Relaxed crystal structures

La16Ti15ReGe16 (I-42m), relaxed in r2SCAN:
{"group": "I-42m", "cell": {"a": 11.687, "c": 16.59}, "sites": [["Re", "2a", 0, 0, 0], ["Ti", "2b", 0, 0, 0.5], ["Ti", "4c", 0, 0.5, 0], ["Ti", "8f", 0.237, 0, 0], ["Ti", "8g", 0.248, 0, 0.5], ["Ti", "8i", 0.25, 0.25, 0.0018], ["Ge", "8i", 0.1224, 0.1224, 0.108], ["Ge", "8i", 0.3751, 0.3751, 0.1075], ["Ge", "16j", 0.373, 0.876, 0.1034], ["La", "8i", 0.1254, 0.1254, 0.8247], ["La", "8i", 0.374, 0.374, 0.8259], ["La", "16j", 0.3756, 0.8768, 0.8268]]}

La16Ti15ReGe16 (I-42m), relaxed in PBEsol:
{"group": "I-42m", "cell": {"a": 11.576, "c": 15.892}, "sites": [["Re", "2a", 0, 0, 0], ["Ti", "2b", 0, 0, 0.5], ["Ti", "4c", 0, 0.5, 0], ["Ti", "8f", 0.2349, 0, 0], ["Ti", "8g", 0.2471, 0, 0.5], ["Ti", "8i", 0.2486, 0.2486, 0.0044], ["Ge", "8i", 0.1207, 0.1207, 0.1133], ["Ge", "8i", 0.3754, 0.3754, 0.1105], ["Ge", "16j", 0.3718, 0.8756, 0.1048], ["La", "8i", 0.1263, 0.1263, 0.8201], ["La", "8i", 0.3731, 0.3731, 0.8248], ["La", "16j", 0.3761, 0.8776, 0.8259]]}
